Relaxed crystal structures

Pd5SnSi (P4/mmm), relaxed in r2SCAN:
{"group": "P4/mmm", "cell": {"a": 3.972, "c": 6.944}, "sites": [["Pd", "1a", 0, 0, 0], ["Pd", "4i", 0, 0.5, 0.2957], ["Sn", "1c", 0.5, 0.5, 0], ["Si", "1b", 0, 0, 0.5]]}
